Relaxed structures: Im-3m Na(111) on Pnma Cr3C(010)

3 cells of Na(111) on 4 of Cr3C(010), with [11-2] along [102]; the film is strained by +1.2% and +0.7% in the plane and −0.4% along its normal. The learned potential PET-MAD placed the film on the substrate, for up to three pairs of terminations. DFT then relaxed up to 6 Å on each side of the interface, with the rest of the substrate held and the rest of the film rigid, and the same atoms of each slab alone.

The interface (C32Cr96Na30), relaxed in r2SCAN+rVV10:
158
Lattice="8.9398 5.187 0 -8.9398 5.187 0 0 0 38.4" pbc="T T F"
Cr -1.589 2.507 7.425
Cr 2.881 2.507 7.425
C -4.283 3.287 7.449
C 0.187 3.287 7.449
C 4.657 3.287 7.449
Cr -5.119 5.1 7.421
Cr -0.649 5.1 7.421
Cr 3.821 5.1 7.421
Cr 8.29 5.1 7.421
Cr -1.589 7.694 7.425
Cr 2.881 7.694 7.425
C 0.187 8.474 7.449
C -6.895 5.879 7.45
C -2.425 5.879 7.45
C 2.044 5.879 7.45
C 6.514 5.879 7.45
Cr 0.685 1.655 8.439
Cr -2.922 4.248 8.438
Cr 1.547 4.248 8.438
Cr 6.017 4.248 8.438
Cr -3.785 6.842 8.439
Cr 0.685 6.842 8.439
Cr 5.155 6.843 8.439
Cr 1.547 9.435 8.438
Cr -1.522 0.909 9.318
Cr -5.18 3.505 9.32
Cr -0.711 3.505 9.32
Cr 3.759 3.505 9.32
Cr -5.992 6.096 9.318
Cr -1.522 6.096 9.318
Cr 2.948 6.096 9.318
Cr -0.711 8.692 9.32
Cr -2.942 2.753 10.517
Cr 1.527 2.753 10.517
Cr -8.232 5.345 10.518
Cr -3.762 5.345 10.518
Cr 0.708 5.345 10.518
Cr 5.178 5.345 10.518
Cr -2.942 7.94 10.517
Cr 1.528 7.94 10.517
C -0.291 1.926 10.554
C -6.411 4.521 10.556
C -1.941 4.521 10.556
C 2.529 4.521 10.556
C 6.999 4.521 10.556
C -4.761 7.113 10.554
C -0.291 7.113 10.554
C 4.179 7.113 10.554
Cr -1.521 0.904 11.823
Cr -5.184 3.497 11.823
Cr -0.714 3.497 11.823
Cr 3.756 3.497 11.823
Cr -5.991 6.091 11.823
Cr -1.521 6.091 11.823
Cr 2.949 6.091 11.823
Cr -0.714 8.684 11.823
Cr 0.714 1.69 12.55
Cr -2.949 4.283 12.55
Cr 1.521 4.283 12.55
Cr 5.991 4.283 12.55
Cr -3.756 6.877 12.55
Cr 0.714 6.877 12.55
Cr 5.184 6.877 12.55
Cr 1.521 9.47 12.55
Cr -1.546 2.464 13.826
Cr 2.924 2.464 13.826
C -4.152 3.247 13.826
C 0.318 3.247 13.826
C 4.788 3.247 13.826
Cr -5.159 5.058 13.826
Cr -0.689 5.058 13.826
Cr 3.781 5.058 13.826
Cr 8.251 5.058 13.826
C -7.023 5.841 13.826
C -2.553 5.841 13.826
C 1.917 5.841 13.826
C 6.387 5.841 13.826
Cr -1.546 7.651 13.826
Cr 2.924 7.651 13.826
C 0.318 8.434 13.826
Cr 0.707 1.687 15.075
Cr -2.949 4.277 15.071
Cr 1.535 4.287 15.09
Cr 5.994 4.275 15.103
Cr -3.751 6.874 15.094
Cr 0.71 6.866 15.092
Cr 5.18 6.879 15.098
Cr 1.515 9.47 15.081
Cr -0.677 3.509 15.832
Cr -1.523 6.112 15.823
Cr -1.538 0.925 15.855
Cr -5.189 3.498 15.872
Cr 3.775 3.5 15.87
Cr -5.982 6.081 15.86
Cr 2.939 6.11 15.864
Cr -0.737 8.692 15.85
C -6.449 4.515 17.044
C -1.907 4.535 16.963
C -0.355 1.982 17.13
Cr 1.526 2.74 17.088
Cr -2.894 2.767 17.142
C 2.569 4.519 17.099
C 7.036 4.55 17.099
Cr -3.734 5.301 17.126
Cr -8.295 5.363 17.092
Cr 0.725 5.357 17.146
C -4.755 7.099 17.055
C -0.415 7.122 17.127
C 4.189 7.125 17.091
Cr 1.458 7.946 17.113
Cr 5.169 5.34 17.162
Cr -2.909 7.916 17.155
Cr -5.943 6.024 18.346
Cr -1.47 0.906 18.42
Cr 3.719 3.425 18.425
Cr -5.319 3.459 18.378
Cr -0.811 3.604 18.38
Cr -1.516 5.931 18.372
Cr 2.937 6.098 18.377
Cr -0.764 8.679 18.409
Cr -7.671 4.525 18.932
Cr 0.876 6.981 18.933
Cr 0.924 1.977 19.034
Cr 1.563 4.205 19.042
Cr 5.852 4.428 18.96
Cr -3.806 6.746 18.996
Cr 5.367 7.142 18.99
Cr -3.473 4.521 19.288
Na 3.828 5.158 21.115
Na -0.608 5.455 21.072
Na -1.384 2.254 21.2
Na -5.927 6.396 21.205
Na 2.727 8.068 21.201
Na -0.477 9.625 21.381
Na -2.914 7.73 21.605
Na -3.603 4.289 22.703
Na 1.499 3.656 22.755
Na 5.597 5.629 23.96
Na -7.34 5.423 24.187
Na -0.84 6.355 24.295
Na 2.446 7.289 24.969
Na -4.254 7.477 25.072
Na -0.968 2.635 25.247
Na -3.957 4.12 26.37
Na 2.003 4.12 26.37
Na -0.977 9.307 26.37
Na -6.937 5.85 27.605
Na -0.977 5.85 27.605
Na 4.983 5.85 27.605
Na -0.973 2.396 28.922
Na -3.953 7.583 28.922
Na 2.007 7.583 28.922
Na -3.952 4.135 29.892
Na 2.008 4.135 29.892
Na -0.972 9.322 29.892
Na -6.933 5.868 31.045
Na -0.973 5.868 31.045
Na 4.987 5.868 31.045

The strained slab of Im-3m Na(111) alone (Na30), relaxed in r2SCAN+rVV10:
30
Lattice="8.9398 5.187 0 -8.9398 5.187 0 0 0 24" pbc="T T F"
Na -1.044 5.672 6.762
Na 4.972 5.68 6.779
Na -7.075 5.77 6.772
Na -4.029 7.417 8.005
Na 1.943 7.465 7.977
Na -1.064 2.271 8.121
Na -4.054 3.996 8.912
Na 1.973 4.002 8.87
Na -1.056 9.158 8.905
Na -7.025 5.733 10.247
Na -1.035 5.706 10.242
Na 4.915 5.735 10.255
Na -4.026 7.448 11.534
Na 1.915 7.462 11.528
Na -1.062 2.266 11.6
Na -4.04 4.005 12.562
Na 1.92 4.005 12.562
Na -1.06 9.192 12.562
Na -7.019 5.736 13.797
Na -1.059 5.736 13.797
Na 4.9 5.736 13.797
Na -1.056 2.281 15.114
Na -4.036 7.468 15.114
Na 1.924 7.468 15.114
Na -4.034 4.02 16.084
Na 1.925 4.021 16.084
Na -1.055 9.207 16.084
Na -7.015 5.753 17.238
Na -1.056 5.753 17.238
Na 4.904 5.753 17.238

The interface (C32Cr96Na30), relaxed in r2SCAN+rVV10:
158
Lattice="8.9398 5.187 0 -8.9398 5.187 0 0 0 38.4" pbc="T T F"
Cr -5.431 3.298 7.427
Cr -0.961 3.299 7.427
Cr 3.509 3.298 7.427
Cr -5.717 5.885 7.418
Cr -1.247 5.885 7.418
Cr 3.223 5.885 7.418
Cr 7.693 5.885 7.418
Cr -0.961 8.486 7.427
Cr 0.787 1.71 7.964
Cr -3.014 4.321 7.962
Cr 1.456 4.321 7.962
Cr 5.925 4.321 7.962
Cr -3.683 6.897 7.964
Cr 0.787 6.897 7.964
Cr 5.257 6.897 7.964
Cr 1.455 9.508 7.962
Cr -1.551 2.415 9.219
Cr 2.919 2.415 9.219
Cr -5.154 5.006 9.224
Cr -0.684 5.006 9.224
Cr 3.786 5.006 9.224
Cr 8.256 5.006 9.224
Cr -1.551 7.602 9.219
Cr 2.919 7.602 9.219
C -4.113 3.216 9.26
C 0.357 3.216 9.26
C 4.827 3.216 9.26
C -7.052 5.81 9.27
C -2.582 5.81 9.27
C 1.888 5.81 9.27
C 6.358 5.81 9.27
C 0.357 8.403 9.26
Cr 0.662 1.644 10.495
Cr -2.897 4.236 10.499
Cr 1.573 4.236 10.499
Cr 6.042 4.236 10.499
Cr -3.808 6.831 10.495
Cr 0.662 6.831 10.495
Cr 5.132 6.831 10.495
Cr 1.573 9.423 10.499
Cr -1.561 0.917 11.288
Cr -5.142 3.509 11.29
Cr -0.672 3.509 11.29
Cr 3.798 3.51 11.29
Cr -6.031 6.104 11.288
Cr -1.561 6.104 11.288
Cr 2.909 6.104 11.288
Cr -0.672 8.697 11.29
C -0.318 1.94 12.524
Cr -2.924 2.723 12.524
Cr 1.546 2.723 12.524
C -6.387 4.533 12.524
C -1.917 4.533 12.524
C 2.553 4.533 12.524
C 7.023 4.533 12.524
Cr -8.251 5.316 12.524
Cr -3.781 5.316 12.524
Cr 0.689 5.316 12.524
Cr 5.159 5.316 12.524
C -4.788 7.127 12.524
C -0.318 7.127 12.524
C 4.152 7.127 12.524
Cr -2.924 7.91 12.524
Cr 1.546 7.91 12.524
Cr -1.521 0.904 13.8
Cr -5.184 3.497 13.8
Cr -0.714 3.497 13.8
Cr 3.756 3.497 13.8
Cr -5.991 6.091 13.8
Cr -1.521 6.091 13.8
Cr 2.949 6.091 13.8
Cr -0.714 8.684 13.8
Cr 0.723 1.692 14.51
Cr -2.96 4.284 14.505
Cr 1.521 4.279 14.512
Cr 5.985 4.285 14.518
Cr -3.758 6.873 14.508
Cr 0.723 6.877 14.513
Cr 5.184 6.871 14.511
Cr 1.52 9.465 14.509
Cr -1.548 2.467 15.834
C -4.178 3.242 15.771
C 0.299 3.249 15.784
C 4.777 3.245 15.782
Cr -0.692 5.063 15.836
Cr 8.245 5.056 15.833
C -7 5.84 15.772
C -2.536 5.842 15.776
C 1.935 5.836 15.783
C 6.393 5.837 15.795
Cr -1.546 7.653 15.832
C 0.303 8.429 15.787
Cr 2.937 2.463 15.858
Cr 3.775 5.05 15.855
Cr -5.167 5.055 15.86
Cr 2.928 7.645 15.855
Cr 0.74 1.679 17.021
Cr -2.98 4.274 17.014
Cr 1.516 4.264 17.038
Cr -3.748 6.86 17.029
Cr 0.731 6.857 17.04
Cr 5.181 6.868 17.041
Cr 1.516 9.456 17.029
Cr 5.971 4.264 17.058
Cr -1.531 0.91 17.879
Cr -0.707 3.518 17.892
Cr -1.539 6.106 17.903
Cr -0.705 8.686 17.902
Cr -5.187 3.518 17.975
Cr 3.759 3.516 17.972
Cr -6.006 6.118 17.966
Cr 2.959 6.09 17.951
C -0.198 1.9 18.862
Cr -2.879 2.702 18.911
C -6.547 4.502 18.929
C -2.063 4.489 18.872
C 2.401 4.479 18.939
C 6.944 4.507 18.943
Cr -8.336 5.281 18.935
C -4.625 7.083 18.91
C -0.204 7.076 18.924
Cr 1.532 2.73 19.033
Cr -3.823 5.312 19.002
Cr 0.634 5.29 18.97
C 4.281 7.078 18.959
Cr -2.859 7.906 18.97
Cr 1.565 7.912 18.988
Cr 5.181 5.329 19.056
Na 2.711 5.862 21.015
Na -1.163 1.471 21.072
Na 3.977 2.862 21.133
Na -1.627 5.47 21.096
Na -0.574 8.466 21.12
Na -6.558 5.34 21.318
Na -4.332 3.089 21.384
Na 0.77 3.764 22.651
Na 5.684 4.884 22.924
Na -3.68 5.993 23.77
Na 0.394 0.51 24.165
Na 2.715 6.952 24.189
Na -0.642 7.594 24.793
Na -2.596 2.777 24.926
Na 3.075 3.069 25.226
Na -5.869 4.595 26.344
Na 0.091 4.595 26.344
Na 6.051 4.595 26.344
Na 0.091 1.138 27.578
Na -2.889 6.325 27.578
Na 3.071 6.325 27.578
Na -2.885 2.871 28.895
Na 3.074 2.871 28.895
Na 0.094 8.058 28.895
Na -5.864 4.61 29.865
Na 0.096 4.61 29.865
Na 6.056 4.61 29.865
Na 0.095 1.156 31.019
Na -2.885 6.343 31.019
Na 3.075 6.343 31.019

The interface (C32Cr96Na30), relaxed in r2SCAN+rVV10:
158
Lattice="8.9398 5.187 0 -8.9398 5.187 0 0 0 38.4" pbc="T T F"
Cr 0.607 1.56 7.403
Cr -2.843 4.159 7.401
Cr 1.627 4.159 7.401
Cr 6.097 4.159 7.401
Cr -3.863 6.747 7.403
Cr 0.607 6.747 7.403
Cr 5.077 6.747 7.403
Cr 1.627 9.346 7.401
Cr -1.541 2.429 8.306
Cr 2.929 2.429 8.306
Cr -5.166 5.018 8.306
Cr -0.696 5.018 8.306
Cr 3.774 5.018 8.306
Cr 8.244 5.018 8.306
Cr -1.541 7.616 8.306
Cr 2.929 7.616 8.306
C -4.238 3.258 8.414
C 0.232 3.258 8.414
C 4.702 3.258 8.414
C -6.934 5.852 8.416
C -2.464 5.852 8.416
C 2.006 5.852 8.416
C 6.476 5.852 8.416
C 0.232 8.445 8.414
Cr 0.675 1.634 9.619
Cr -2.915 4.229 9.622
Cr 1.555 4.229 9.622
Cr 6.025 4.229 9.622
Cr -3.795 6.821 9.619
Cr 0.675 6.821 9.619
Cr 5.145 6.821 9.619
Cr 1.555 9.416 9.622
Cr -1.563 0.919 10.388
Cr -5.141 3.512 10.388
Cr -0.671 3.512 10.388
Cr 3.799 3.512 10.388
Cr -6.033 6.106 10.388
Cr -1.563 6.106 10.388
Cr 2.907 6.106 10.388
Cr -0.671 8.699 10.388
C -0.319 1.942 11.647
C -6.383 4.535 11.649
C -1.913 4.535 11.649
C 2.557 4.535 11.649
C 7.026 4.535 11.649
C -4.789 7.129 11.647
C -0.319 7.129 11.647
C 4.151 7.129 11.647
Cr -2.924 2.751 11.673
Cr 1.546 2.751 11.673
Cr -8.252 5.345 11.672
Cr -3.782 5.345 11.672
Cr 0.688 5.345 11.672
Cr 5.158 5.345 11.672
Cr -2.924 7.938 11.673
Cr 1.546 7.938 11.673
Cr -1.521 0.904 12.937
Cr -5.184 3.497 12.937
Cr -0.714 3.497 12.937
Cr 3.756 3.497 12.937
Cr -5.991 6.091 12.937
Cr -1.521 6.091 12.937
Cr 2.949 6.091 12.937
Cr -0.714 8.684 12.937
Cr 0.714 1.69 13.663
Cr -2.949 4.283 13.663
Cr 1.521 4.283 13.663
Cr 5.991 4.283 13.663
Cr -3.756 6.877 13.663
Cr 0.714 6.877 13.663
Cr 5.184 6.877 13.663
Cr 1.521 9.47 13.663
Cr -1.533 2.454 14.924
C -4.176 3.245 14.926
C 0.341 3.24 14.941
C 4.766 3.244 14.93
Cr -5.171 5.045 14.943
Cr -0.682 5.038 14.932
Cr 3.771 5.046 14.942
Cr 8.268 5.056 14.938
C -2.552 5.84 14.928
C 1.907 5.843 14.938
C 6.393 5.841 14.931
Cr -1.537 7.646 14.919
C 0.342 8.442 14.945
Cr 2.903 2.449 14.957
C -7.038 5.837 14.953
Cr 2.907 7.648 14.954
Cr -2.964 4.262 16.2
Cr 1.539 4.291 16.232
Cr 5.979 4.271 16.203
Cr -3.767 6.867 16.215
Cr 0.695 6.885 16.229
Cr 5.184 6.872 16.217
Cr 0.72 1.695 16.264
Cr -7.376 4.287 16.252
Cr -1.525 0.926 16.905
Cr -0.678 3.515 16.916
Cr -1.527 6.09 16.886
Cr 2.906 6.144 16.941
Cr -0.674 8.735 16.91
Cr -5.147 3.509 16.988
Cr 3.789 3.514 16.968
Cr -5.983 6.119 17.01
C -1.993 4.463 18.034
C 6.942 4.499 18.041
C 2.42 4.569 18.118
C 4.296 7.053 18.141
C -0.367 1.961 18.206
C -6.501 4.479 18.225
C -4.591 7.117 18.2
C -0.467 7.202 18.232
Cr -2.838 2.693 18.343
Cr 0.642 5.441 18.341
Cr -2.737 7.819 18.251
Cr 1.403 7.957 18.35
Cr 1.464 2.82 18.363
Cr -3.713 5.34 18.375
Cr 5.23 5.334 18.394
Cr -8.247 5.392 18.359
Cr 3.694 3.551 19.178
Cr 2.829 6.269 19.249
Cr -5.155 3.449 19.264
Cr -0.644 3.736 19.299
Cr -1.618 5.922 19.316
Cr 7.329 5.98 19.32
Cr -5.922 6.106 19.276
Cr -0.781 8.931 19.36
Na 0.59 1.524 21.113
Na -3.317 7.652 21.225
Na 4.953 6.087 21.318
Na 1.682 8.811 21.299
Na -2.698 3.86 21.509
Na 0.214 6.169 21.561
Na 2.314 3.964 21.717
Na 7.551 4.71 22.657
Na -5.336 5.659 22.789
Na 3.276 7.029 24.029
Na -1.879 6.677 24.249
Na 0.562 2.324 24.349
Na 4.001 3.573 25.08
Na -2.575 3.426 25.284
Na 0.775 9.01 25.364
Na -5.194 5.366 26.43
Na 0.765 5.366 26.43
Na 6.725 5.366 26.43
Na 0.766 1.91 27.665
Na -2.214 7.097 27.665
Na 3.745 7.097 27.665
Na -2.211 3.642 28.981
Na 3.749 3.642 28.981
Na 0.769 8.829 28.981
Na -5.189 5.381 29.951
Na 0.77 5.381 29.951
Na 6.73 5.381 29.951
Na 0.769 1.927 31.105
Na -2.21 7.114 31.105
Na 3.749 7.114 31.105
